Relaxed surfaces of NiCuPd2Au4 (P4/mmm)

Miller indices refer to the conventional cell with roughly a = 3.9 Å, c = 7.8 Å. A slab's termination, or an adsorbate's site, needn't be the most stable one. Unless it was free, the lattice is the bulk crystal's, which may come from another functional.

A (112) slab (20 Au, 5 Cu, 5 Ni and 10 Pd atoms, net moment 2.7 μB), relaxed in PBEsol:
40
Lattice="5.5701 0 0 0 9.4911 0 0 0 23.3165" pbc="T T F"
Au 1.403 0.774 7.091
Au 4.167 0.774 7.091
Pd 0 3.131 7.14
Au 1.399 5.549 7.108
Au 4.171 5.549 7.108
Pd 0 7.879 7.147
Cu 2.785 3.128 7.254
Ni 2.785 7.878 7.283
Cu 0 1.507 9.375
Pd 2.785 1.492 9.393
Au 1.386 3.892 9.408
Au 4.184 3.892 9.408
Pd 2.785 6.245 9.401
Ni 0 6.255 9.397
Au 1.384 8.614 9.408
Au 4.186 8.614 9.408
Au 1.392 2.226 11.656
Au 4.178 2.226 11.656
Pd 0 4.588 11.658
Ni 2.785 4.588 11.658
Au 1.392 6.95 11.661
Au 4.178 6.95 11.661
Pd 0 9.333 11.658
Cu 2.785 9.333 11.658
Au 1.384 0.561 13.908
Au 4.186 0.561 13.908
Ni 0 2.921 13.919
Pd 2.785 2.931 13.915
Au 1.386 5.283 13.909
Au 4.184 5.283 13.909
Cu 0 7.668 13.942
Pd 2.785 7.683 13.924
Ni 2.785 1.297 16.034
Cu 2.785 6.047 16.062
Pd 0 1.297 16.17
Au 1.399 3.626 16.208
Au 4.171 3.626 16.208
Pd 0 6.044 16.177
Au 1.403 8.401 16.226
Au 4.167 8.401 16.226

A (113) slab (48 Au, 12 Cu, 12 Ni and 24 Pd atoms, net moment 6 μB), relaxed in PBEsol:
96
Lattice="5.5701 0 0 0 22.7037 0 0 0 25.5922" pbc="T T F"
Pd 0 2.763 7.307
Cu 2.785 2.939 7.428
Au 1.39 5.142 7.633
Au 4.18 5.142 7.633
Au 1.395 16.664 7.853
Au 4.175 16.664 7.853
Pd 2.785 18.938 8.016
Pd 0 7.374 8.138
Ni 0 18.895 8.191
Ni 2.785 7.338 8.258
Au 1.411 9.667 8.454
Au 4.159 9.667 8.454
Au 1.376 21.169 8.488
Au 4.194 21.169 8.488
Pd 2.785 0.746 8.82
Cu 0 0.692 8.978
Pd 0 11.914 8.997
Cu 2.785 11.924 9.08
Au 1.409 14.249 9.35
Au 4.161 14.249 9.35
Au 1.382 3.006 9.619
Au 4.188 3.006 9.619
Ni 0 5.314 10.022
Pd 2.785 5.309 10.009
Pd 0 16.454 10.141
Ni 2.785 16.526 10.092
Au 1.4 18.844 10.391
Au 4.17 18.844 10.391
Au 1.383 7.609 10.506
Au 4.187 7.609 10.506
Cu 0 9.929 10.829
Pd 2.785 9.936 10.828
Cu 2.785 21.201 10.835
Pd 0 21.166 10.872
Au 1.4 0.807 11.292
Au 4.171 0.807 11.292
Au 1.381 12.269 11.375
Au 4.189 12.269 11.375
Pd 2.785 14.555 11.808
Ni 2.785 3.164 11.92
Ni 0 14.515 11.896
Pd 0 3.115 11.958
Au 1.391 5.452 12.357
Au 4.18 5.452 12.357
Au 1.4 16.848 12.426
Au 4.171 16.848 12.426
Pd 2.785 19.189 12.731
Cu 2.785 7.797 12.835
Cu 0 19.161 12.757
Pd 0 7.769 12.861
Au 1.385 10.111 13.166
Au 4.185 10.111 13.166
Au 1.395 21.506 13.235
Au 4.176 21.506 13.235
Pd 2.785 1.14 13.635
Ni 0 1.091 13.672
Ni 2.785 12.443 13.696
Pd 0 12.404 13.784
Au 1.404 14.689 14.217
Au 4.166 14.689 14.217
Au 1.386 3.448 14.3
Au 4.185 3.448 14.3
Pd 2.785 5.793 14.72
Cu 0 5.757 14.757
Pd 0 17.022 14.764
Cu 2.785 17.03 14.763
Au 1.402 19.35 15.087
Au 4.168 19.35 15.087
Au 1.385 8.115 15.201
Au 4.185 8.115 15.201
Ni 0 10.432 15.5
Pd 2.785 10.504 15.451
Pd 0 21.649 15.583
Ni 2.785 21.645 15.57
Au 1.403 1.249 15.973
Au 4.167 1.249 15.973
Au 1.376 12.71 16.242
Au 4.194 12.71 16.242
Cu 0 15.034 16.512
Cu 2.785 3.563 16.614
Pd 2.785 15.045 16.595
Pd 0 3.509 16.772
Au 1.409 5.79 17.104
Au 4.161 5.79 17.104
Au 1.374 17.292 17.139
Au 4.196 17.292 17.139
Ni 0 19.621 17.334
Ni 2.785 8.064 17.401
Pd 2.785 19.585 17.454
Pd 0 8.02 17.576
Au 1.39 10.295 17.74
Au 4.18 10.295 17.74
Au 1.395 21.816 17.959
Au 4.175 21.816 17.959
Cu 0 1.316 18.164
Pd 2.785 1.492 18.285

A (111) slab (32 Au, 8 Cu, 8 Ni and 16 Pd atoms, net moment 4.2 μB), relaxed in PBEsol:
64
Lattice="5.5701 0 0 0 16.3477 0 0 0 24.7536" pbc="T T F"
Ni 0 16.164 7.449
Pd 2.785 16.174 7.35
Au 1.373 13.935 7.721
Au 4.197 13.935 7.721
Au 1.38 5.986 7.846
Au 4.19 5.986 7.846
Pd 2.785 11.706 8.439
Pd 0 3.724 8.503
Cu 0 11.733 8.525
Cu 2.785 3.751 8.598
Au 1.391 1.455 8.978
Au 4.179 1.455 8.978
Au 1.368 9.477 9.002
Au 4.202 9.477 9.002
Pd 2.785 7.295 9.746
Ni 2.785 15.417 9.749
Ni 0 7.282 9.781
Pd 0 15.405 9.753
Au 1.396 13.107 10.383
Au 4.174 13.107 10.383
Au 1.392 5.036 10.5
Au 4.178 5.036 10.5
Cu 2.785 10.807 11.03
Cu 0 2.701 11.058
Pd 2.785 2.7 11.062
Pd 0 10.808 11.056
Au 1.394 0.413 11.664
Au 4.177 0.413 11.664
Au 1.393 8.543 11.732
Au 4.177 8.543 11.732
Ni 0 14.445 12.3
Pd 2.785 14.454 12.285
Pd 0 6.272 12.469
Ni 2.785 6.281 12.453
Au 1.392 12.182 13.021
Au 4.178 12.182 13.021
Au 1.392 3.965 13.089
Au 4.179 3.965 13.089
Pd 0 1.679 13.692
Cu 2.785 1.677 13.695
Cu 0 9.919 13.723
Pd 2.785 9.918 13.697
Au 1.393 15.69 14.254
Au 4.177 15.69 14.254
Au 1.389 7.619 14.37
Au 4.181 7.619 14.37
Ni 0 5.308 15.004
Pd 2.785 5.321 15.001
Pd 0 13.431 15.008
Ni 2.785 13.444 14.972
Au 1.394 2.923 15.775
Au 4.176 2.923 15.775
Au 1.417 11.249 15.752
Au 4.153 11.249 15.752
Cu 0 0.627 16.156
Cu 2.785 8.993 16.229
Pd 2.785 0.654 16.251
Pd 0 9.02 16.315
Au 1.405 14.739 16.907
Au 4.165 14.739 16.907
Au 1.412 6.791 17.032
Au 4.158 6.791 17.032
Ni 2.785 4.562 17.304
Pd 0 4.551 17.403

A (100) slab (12 Au, 3 Cu, 3 Ni and 6 Pd atoms, net moment 1.8 μB), relaxed in PBEsol with the first 8 atoms held:
24
Lattice="3.9387 0 0 0 7.6847 0 0 0 24.1267" pbc="T T F"
Pd 1.969 0 11.079
Au 0 1.907 11.079
Cu 1.969 3.842 11.079
Au 0 5.778 11.079
Ni 0 0 13.048
Au 1.969 1.907 13.048
Pd 0 3.842 13.048
Au 1.969 5.778 13.048
Au 0 1.95 7.106
Au 0 5.734 7.106
Pd 1.969 0 7.168
Cu 1.969 3.842 7.311
Ni 0 0 9.053
Au 1.969 1.89 9.103
Pd 0 3.842 9.112
Au 1.969 5.795 9.103
Pd 1.969 0 15.013
Au 0 1.948 15.027
Au 0 5.736 15.027
Cu 1.969 3.842 15.091
Ni 0 0 16.77
Au 1.969 1.85 17.043
Pd 0 3.842 16.992
Au 1.969 5.835 17.043
